Relaxed crystal structures

Ta3P (I-4), relaxed in r2SCAN:
{"group": "I-4", "cell": {"a": 10.167, "c": 5.025}, "sites": [["Ta", "8g", 0.0164, 0.142, 0.2391], ["Ta", "8g", 0.086, 0.5994, 0.0093], ["Ta", "8g", 0.1872, 0.7156, 0.5082], ["P", "8g", 0.0289, 0.2078, 0.7374]]}

Y3P (P63/mmc), relaxed in PBEsol:
{"group": "P6_3/mmc", "cell": {"a": 3.761, "c": 18.386}, "sites": [["Y", "4f", "1/3", "2/3", 0.0886], ["Y", "2d", "1/3", "2/3", 0.75], ["P", "2a", 0, 0, 0]]}

Sc3P (Cmcm), relaxed in r2SCAN:
{"group": "Cmcm", "cell": {"a": 3.662, "b": 10.908, "c": 8.222}, "sites": [["Sc", "8f", 0, 0.1407, 0.0547], ["Sc", "4c", 0, 0.4316, 0.25], ["P", "4c", 0, 0.7471, 0.25]]}

Hf3P (Cmcm), relaxed in r2SCAN:
{"group": "Cmcm", "cell": {"a": 3.502, "b": 10.367, "c": 8.427}, "sites": [["Hf", "8f", 0, 0.1376, 0.0436], ["Hf", "4c", 0, 0.4361, 0.25], ["P", "4c", 0, 0.7314, 0.25]]}

Ti3P (Cmcm), relaxed in PBEsol:
{"group": "Cmcm", "cell": {"a": 3.326, "b": 9.449, "c": 7.648}, "sites": [["Ti", "8f", 0, 0.1373, 0.0417], ["Ti", "4c", 0, 0.4407, 0.25], ["P", "4c", 0, 0.7329, 0.25]]}

Sc3P (Cmcm), relaxed in PBEsol:
{"group": "Cmcm", "cell": {"a": 3.635, "b": 10.705, "c": 8.149}, "sites": [["Sc", "8f", 0, 0.1415, 0.0541], ["Sc", "4c", 0, 0.4301, 0.25], ["P", "4c", 0, 0.7448, 0.25]]}

Ti3P (Pnma), relaxed in PBEsol:
{"group": "Pnma", "cell": {"a": 6.252, "b": 7.645, "c": 5.04}, "sites": [["Ti", "4c", 0.0237, 0.25, 0.8851], ["Ti", "8d", 0.1908, 0.0416, 0.368], ["P", "4c", 0.8911, 0.25, 0.4119]]}
